Relaxed point defects in LuZr2N3 (P-3m1)

Each is one defect in a periodic cell, named by the atoms that it adds and removes. Nearby atoms may have rearranged, and its site needn't be the most stable one. Unless it was free, the lattice is the bulk crystal's, which may come from another functional.

One N vacancy (Lu9N26Zr18), relaxed in r2SCAN:
53
Lattice="9.8076 0 0 -4.9038 8.4937 0 4.9038 2.8312 8.0289" pbc="T T T"
Lu 3.27 0.001 0
Lu 6.538 0.001 0
Lu 1.636 2.831 0
Lu 4.904 2.831 0
Lu 8.172 2.831 0
Lu 3.27 5.661 0
Lu 6.538 5.661 0
Lu 4.904 8.494 0.029
N 1.645 0.95 1.365
N 4.904 0.942 1.395
N 8.163 0.95 1.365
N 0 3.777 1.393
N 3.268 3.776 1.395
N 6.54 3.776 1.395
N -1.633 6.605 1.393
N 1.633 6.605 1.393
N 4.904 6.594 1.365
Zr 3.218 1.858 2.719
Zr 6.59 1.858 2.719
Zr 9.808 1.927 2.7
Zr 1.655 4.707 2.711
Zr 8.152 4.707 2.711
Zr 4.904 4.778 2.719
Zr 3.235 7.53 2.7
Zr 6.573 7.53 2.7
Zr 0 7.574 2.711
N 4.904 2.831 4.01
N 1.651 2.859 4.014
N 8.157 2.859 4.014
N 3.253 5.635 4.014
N 6.554 5.635 4.014
N 9.808 5.662 4.019
N -1.603 8.494 4.014
N 1.603 8.494 4.014
Zr 9.808 3.715 5.31
Zr 3.249 3.787 5.318
Zr 6.559 3.787 5.318
Zr 1.686 6.636 5.31
Zr 4.904 6.566 5.329
Zr 8.121 6.636 5.31
Zr 0 9.414 5.318
Zr 3.235 9.457 5.329
Zr 6.573 9.457 5.329
N 4.904 4.717 6.636
N 8.172 4.718 6.634
N 11.444 4.718 6.634
N 9.808 7.552 6.634
N 1.633 10.382 6.636
N 8.174 10.382 6.636
N 3.259 7.544 6.664
N 6.549 7.544 6.664
N 4.904 10.393 6.664
Lu 4.904 8.494 8
